Relaxed structures: Pnma Pt2Ge3(100) on Fm-3m Cu(100)

3 cells of Pt2Ge3(100) on 10 of Cu(100), with [01-1] along [010]; the film is strained by +1.9% and −2.2% in the plane and +0.3% along its normal. The learned potential PET-MAD placed the film on the substrate, for up to three pairs of terminations. DFT then relaxed up to 6 Å on each side of the interface, with the rest of the substrate held and the rest of the film rigid, and the same atoms of each slab alone.

The interface (70 Cu, 36 Ge and 24 Pt atoms), relaxed in r2SCAN+rVV10:
130
Lattice="-5.0479 5.0479 0 -7.5718 -5.0479 0 0 0 40.32" pbc="T T F"
Cu -7.572 -2.525 6.612
Cu -5.048 -2.525 6.612
Cu -10.096 -0.001 6.612
Cu -7.572 -0.001 6.612
Cu -5.048 -0.001 6.612
Cu -2.524 -0.001 6.612
Cu -7.572 2.523 6.612
Cu -5.048 2.523 6.612
Cu -2.524 2.523 6.612
Cu -5.048 5.047 6.612
Cu -6.311 -3.787 8.33
Cu -8.834 -1.263 8.33
Cu -6.31 -1.263 8.33
Cu -3.787 -1.263 8.33
Cu -8.834 1.261 8.33
Cu -6.311 1.261 8.33
Cu -3.787 1.261 8.33
Cu -1.263 1.261 8.33
Cu -6.31 3.785 8.33
Cu -3.787 3.785 8.33
Cu -7.571 -5.047 10.107
Cu -10.095 -2.523 10.107
Cu -7.571 -2.523 10.107
Cu -5.047 -2.523 10.107
Cu -10.095 0.001 10.107
Cu -7.571 0.001 10.107
Cu -5.047 0.001 10.107
Cu -2.523 0.001 10.107
Cu -7.571 2.525 10.107
Cu -5.047 2.525 10.107
Cu -6.31 -3.786 11.861
Cu -8.834 -1.262 11.861
Cu -6.31 -1.262 11.861
Cu -3.786 -1.262 11.861
Cu -8.834 1.262 11.861
Cu -6.31 1.262 11.861
Cu -3.786 1.262 11.861
Cu -1.262 1.262 11.861
Cu -6.31 3.786 11.861
Cu -3.786 3.786 11.861
Cu -7.573 -2.52 13.619
Cu -5.048 -2.525 13.621
Cu -10.097 0 13.631
Cu -7.577 0.001 13.622
Cu -5.053 -0.007 13.632
Cu -2.531 0.001 13.62
Cu -0.003 0.001 13.615
Cu -7.577 2.528 13.634
Cu -5.064 2.512 13.631
Cu -2.527 2.515 13.623
Cu -6.313 -3.766 15.39
Cu -8.836 -1.272 15.394
Cu -6.316 -1.26 15.396
Cu -3.789 -1.26 15.406
Cu -6.327 1.25 15.401
Cu -3.797 1.235 15.403
Cu -1.262 1.248 15.385
Cu -8.843 1.266 15.39
Cu -6.324 3.81 15.393
Cu -3.809 3.766 15.354
Cu -10.139 0.012 17.078
Cu -7.583 2.525 17.136
Cu -2.567 2.473 17.095
Cu -5.084 2.59 17.149
Cu -7.568 -2.567 17.156
Cu -5.036 -2.517 17.235
Cu -12.604 0.01 17.16
Cu -7.603 0.013 17.176
Cu -5.069 -0.031 17.172
Cu -2.489 -0.029 17.294
Pt -8.963 -1.329 18.973
Ge -3.891 1.275 18.977
Ge -6.387 -1.515 19.126
Pt -6.308 1.348 19.077
Ge -3.356 -1.704 19.245
Ge -11.211 -0.017 19.264
Pt -6.005 4.114 19.423
Ge -8.994 -3.576 19.868
Ge -8.462 0.753 20.098
Pt -3.633 2.962 20.845
Pt -5.53 -3.337 20.923
Pt -4.788 -0.442 20.912
Ge -5.98 3.731 21.85
Ge -7.766 -2.986 21.968
Ge -6.913 0.426 21.966
Ge -10.17 -0.455 22.472
Ge -3.417 1.112 22.5
Ge -4.22 -2.144 22.657
Pt -8.014 -1.137 23.601
Pt -1.239 0.485 23.601
Pt -7.084 2.283 23.592
Pt -6.077 -3.493 23.816
Pt -5.236 -0.127 23.816
Pt -4.395 3.238 23.816
Ge -9.805 -2.449 24.875
Ge -3.074 -0.767 24.875
Ge -8.963 0.916 24.875
Ge -6.273 -1.635 25.539
Ge -12.162 0.047 25.539
Ge -5.432 1.73 25.539
Pt -8.533 -0.997 26.508
Pt -1.802 0.686 26.508
Pt -7.692 2.369 26.508
Ge -4.821 -2.055 27.528
Ge -10.71 -0.373 27.528
Ge -3.98 1.31 27.528
Ge -8.183 -2.896 28.102
Ge -7.341 0.469 28.102
Ge -6.5 3.835 28.102
Pt -6.008 -3.53 29.108
Pt -5.166 -0.165 29.108
Pt -4.325 3.201 29.108
Ge -9.635 -2.499 30.101
Ge -2.905 -0.816 30.101
Ge -8.794 0.867 30.101
Ge -6.432 -1.625 30.786
Ge -12.321 0.057 30.786
Ge -5.591 1.74 30.786
Pt -8.586 -0.982 31.857
Pt -1.855 0.7 31.857
Pt -7.744 2.383 31.857
Pt -4.569 -0.327 31.982
Pt -10.458 1.355 31.982
Pt -3.727 3.038 31.982
Ge -7.645 -3.026 33.062
Ge -6.804 0.339 33.062
Ge -5.962 3.705 33.062
Ge -4.37 -2.158 33.739
Ge -10.26 -0.475 33.739
Ge -3.529 1.207 33.739

The strained slab of Pnma Pt2Ge3(100) alone (36 Ge and 24 Pt atoms), relaxed in r2SCAN+rVV10:
60
Lattice="-5.0479 5.0479 0 -7.5718 -5.0479 0 0 0 28.8" pbc="T T F"
Pt -8.285 -1.072 6.822
Ge -4.378 1.42 6.93
Ge -10.688 -0.409 7.132
Ge -2.642 -0.702 7.518
Ge -6.116 -1.645 7.736
Pt -0.33 -0.007 8.038
Ge -9.133 -2.92 8.091
Ge -8.372 0.951 8.103
Pt -6.416 2.332 8.068
Pt -4.684 -0.045 9.005
Pt -3.762 2.862 9.013
Pt -5.561 -3.657 9.058
Ge -6.958 0.413 10.139
Ge -6.034 3.781 10.112
Ge -7.771 -2.963 10.166
Ge -4.32 -2.125 10.645
Ge -10.174 -0.542 10.672
Ge -3.429 1.169 10.823
Pt -1.281 0.523 11.845
Pt -7.197 2.279 11.804
Pt -8.022 -1.113 11.861
Pt -6.117 -3.499 12.011
Pt -5.276 -0.134 12.011
Pt -4.434 3.231 12.011
Ge -9.845 -2.456 13.07
Ge -3.114 -0.773 13.07
Ge -9.003 0.909 13.07
Ge -6.313 -1.642 13.734
Ge -12.202 0.041 13.734
Ge -5.472 1.723 13.734
Pt -8.573 -1.003 14.703
Pt -1.842 0.679 14.703
Pt -7.732 2.362 14.703
Ge -4.861 -2.062 15.723
Ge -10.751 -0.379 15.723
Ge -4.02 1.303 15.723
Ge -8.223 -2.903 16.297
Ge -7.381 0.463 16.297
Ge -6.54 3.828 16.297
Pt -6.048 -3.537 17.303
Pt -5.206 -0.171 17.303
Pt -4.365 3.194 17.303
Ge -9.675 -2.505 18.296
Ge -2.945 -0.823 18.296
Ge -8.834 0.86 18.296
Ge -6.472 -1.632 18.981
Ge -12.361 0.051 18.981
Ge -5.631 1.733 18.981
Pt -8.626 -0.989 20.052
Pt -1.895 0.694 20.052
Pt -7.784 2.376 20.052
Pt -4.609 -0.334 20.177
Pt -10.498 1.349 20.177
Pt -3.767 3.031 20.177
Ge -7.685 -3.033 21.256
Ge -6.844 0.333 21.256
Ge -6.002 3.698 21.256
Ge -4.41 -2.165 21.934
Ge -10.3 -0.482 21.934
Ge -3.569 1.2 21.934

The interface (70 Cu, 36 Ge and 24 Pt atoms), relaxed in r2SCAN+rVV10:
130
Lattice="-5.0479 5.0479 0 -7.5718 -5.0479 0 0 0 40.96" pbc="T T F"
Cu -7.572 -2.525 6.774
Cu -5.048 -2.525 6.774
Cu -10.096 -0.001 6.774
Cu -7.572 -0.001 6.774
Cu -5.048 -0.001 6.774
Cu -2.524 -0.001 6.774
Cu -7.572 2.523 6.774
Cu -5.048 2.523 6.774
Cu -2.524 2.523 6.774
Cu -5.048 5.047 6.774
Cu -6.311 -3.787 8.492
Cu -8.834 -1.263 8.492
Cu -6.31 -1.263 8.492
Cu -3.787 -1.263 8.492
Cu -8.834 1.261 8.492
Cu -6.311 1.261 8.492
Cu -3.787 1.261 8.492
Cu -1.263 1.261 8.492
Cu -6.31 3.785 8.492
Cu -3.787 3.785 8.492
Cu -7.571 -5.047 10.27
Cu -10.095 -2.523 10.27
Cu -7.571 -2.523 10.27
Cu -5.047 -2.523 10.27
Cu -10.095 0.001 10.27
Cu -7.571 0.001 10.27
Cu -5.047 0.001 10.27
Cu -2.523 0.001 10.27
Cu -7.571 2.525 10.27
Cu -5.047 2.525 10.27
Cu -6.31 -3.786 12.024
Cu -8.834 -1.262 12.024
Cu -6.31 -1.262 12.024
Cu -3.786 -1.262 12.024
Cu -8.834 1.262 12.024
Cu -6.31 1.262 12.024
Cu -3.786 1.262 12.024
Cu -1.262 1.262 12.024
Cu -6.31 3.786 12.024
Cu -3.786 3.786 12.024
Cu -5.044 -0.008 13.747
Cu -7.551 -5.022 13.81
Cu -10.084 -2.524 13.808
Cu -7.585 -2.538 13.822
Cu -5.075 -2.549 13.77
Cu -10.117 -0.023 13.802
Cu -7.594 -0.026 13.807
Cu -2.504 0.028 13.792
Cu -7.576 2.524 13.787
Cu -5.017 2.55 13.774
Cu -3.823 -1.238 15.488
Cu -8.911 1.237 15.517
Cu -6.251 1.249 15.457
Cu -6.265 3.818 15.506
Cu -11.342 -1.251 15.629
Cu -8.878 -1.3 15.621
Cu -6.296 -1.318 15.552
Cu -3.781 1.285 15.558
Cu -8.813 -3.76 15.65
Cu -6.316 -3.804 15.661
Cu -7.532 0.049 17.108
Cu -7.581 2.516 17.052
Cu -5.052 -0.009 17.302
Cu -2.566 -0.047 17.283
Cu -4.981 -2.504 17.359
Cu -5.117 2.489 17.39
Cu -2.625 2.525 17.439
Cu -5.021 4.975 17.404
Cu -7.488 -2.486 17.538
Cu -10.066 0.038 17.636
Ge -1.327 1.117 19.062
Ge -8.012 -0.645 19.214
Ge -7.035 2.719 19.239
Ge -3.872 3.662 19.478
Ge -5.476 -3.098 19.645
Ge -4.692 0.289 19.645
Pt -7.706 -2.546 20.774
Pt -6.022 4.362 20.778
Pt -9.705 -0.12 20.936
Pt -6.904 0.857 20.85
Pt -2.958 1.693 20.914
Pt -3.751 -1.721 20.968
Ge -5.894 -1.179 22.041
Ge -5.088 2.25 22.005
Ge -11.764 0.518 22.08
Ge -9.446 -1.938 22.714
Ge -2.708 -0.182 22.683
Ge -8.63 1.42 22.698
Pt -7.22 -2.596 23.649
Pt -6.385 0.77 23.656
Pt -5.549 4.137 23.653
Ge -5.063 -3.211 24.669
Ge -10.952 -1.529 24.669
Ge -4.222 0.154 24.669
Ge -8.427 -4.051 25.245
Ge -7.586 -0.685 25.245
Ge -6.745 2.68 25.245
Pt -3.875 -1.749 26.264
Pt -9.764 -0.066 26.264
Pt -3.033 1.616 26.264
Ge -6.977 -4.477 27.237
Ge -6.136 -1.112 27.237
Ge -5.294 2.253 27.237
Ge -9.332 -1.982 27.898
Ge -2.601 -0.3 27.898
Ge -8.491 1.383 27.898
Pt -7.17 -2.623 28.955
Pt -6.329 0.742 28.955
Pt -5.487 4.108 28.955
Pt -4.435 -1.595 29.168
Pt -10.324 0.088 29.168
Pt -3.594 1.771 29.168
Ge -8.148 -0.56 30.207
Ge -1.418 1.122 30.207
Ge -7.307 2.805 30.207
Ge -5.476 -3.116 30.881
Ge -4.635 0.249 30.881
Ge -3.794 3.615 30.881
Pt -7.722 -2.456 31.871
Pt -6.881 0.909 31.871
Pt -6.04 4.275 31.871
Ge -9.903 -1.844 32.856
Ge -3.172 -0.162 32.856
Ge -9.061 1.521 32.856
Ge -7.478 -4.304 33.535
Ge -6.637 -0.939 33.535
Ge -5.795 2.427 33.535
Pt -4.458 -1.624 34.204
Pt -10.347 0.059 34.204
Pt -3.616 1.741 34.204

The strained slab of Pnma Pt2Ge3(100) alone (36 Ge and 24 Pt atoms), relaxed in r2SCAN+rVV10:
60
Lattice="-5.0479 5.0479 0 -7.5718 -5.0479 0 0 0 28.8" pbc="T T F"
Ge -7.952 -0.651 6.768
Ge -1.214 1.031 6.773
Ge -7.102 2.711 6.773
Ge -5.543 -3.141 7.618
Ge -4.698 0.221 7.62
Ge -3.86 3.589 7.618
Pt -7.783 -2.458 8.537
Pt -6.942 0.897 8.537
Pt -6.101 4.268 8.539
Pt -3.73 -1.819 8.667
Pt -9.622 -0.132 8.666
Pt -2.889 1.551 8.666
Ge -5.915 -1.162 9.815
Ge -11.81 0.524 9.811
Ge -5.078 2.205 9.811
Ge -9.4 -1.986 10.46
Ge -2.67 -0.304 10.461
Ge -8.558 1.377 10.461
Pt -7.177 -2.62 11.449
Pt -6.335 0.745 11.448
Pt -5.495 4.11 11.449
Ge -5.021 -3.238 12.452
Ge -10.911 -1.555 12.452
Ge -4.18 0.128 12.452
Ge -8.386 -4.077 13.027
Ge -7.544 -0.712 13.027
Ge -6.703 2.654 13.027
Pt -3.833 -1.775 14.046
Pt -9.722 -0.093 14.046
Pt -2.992 1.59 14.046
Ge -6.935 -4.503 15.02
Ge -6.094 -1.138 15.02
Ge -5.253 2.227 15.02
Ge -9.29 -2.008 15.681
Ge -2.56 -0.326 15.681
Ge -8.449 1.357 15.681
Pt -7.128 -2.649 16.738
Pt -6.287 0.716 16.738
Pt -5.446 4.082 16.738
Pt -4.393 -1.621 16.951
Pt -10.283 0.062 16.951
Pt -3.552 1.745 16.951
Ge -8.106 -0.587 17.99
Ge -1.376 1.096 17.99
Ge -7.265 2.779 17.99
Ge -5.434 -3.142 18.664
Ge -4.593 0.223 18.664
Ge -3.752 3.588 18.664
Pt -7.681 -2.482 19.654
Pt -6.839 0.883 19.654
Pt -5.998 4.248 19.654
Ge -9.861 -1.871 20.639
Ge -3.131 -0.188 20.639
Ge -9.02 1.495 20.639
Ge -7.436 -4.33 21.318
Ge -6.595 -0.965 21.318
Ge -5.754 2.401 21.318
Pt -4.416 -1.65 21.986
Pt -10.305 0.033 21.986
Pt -3.574 1.715 21.986
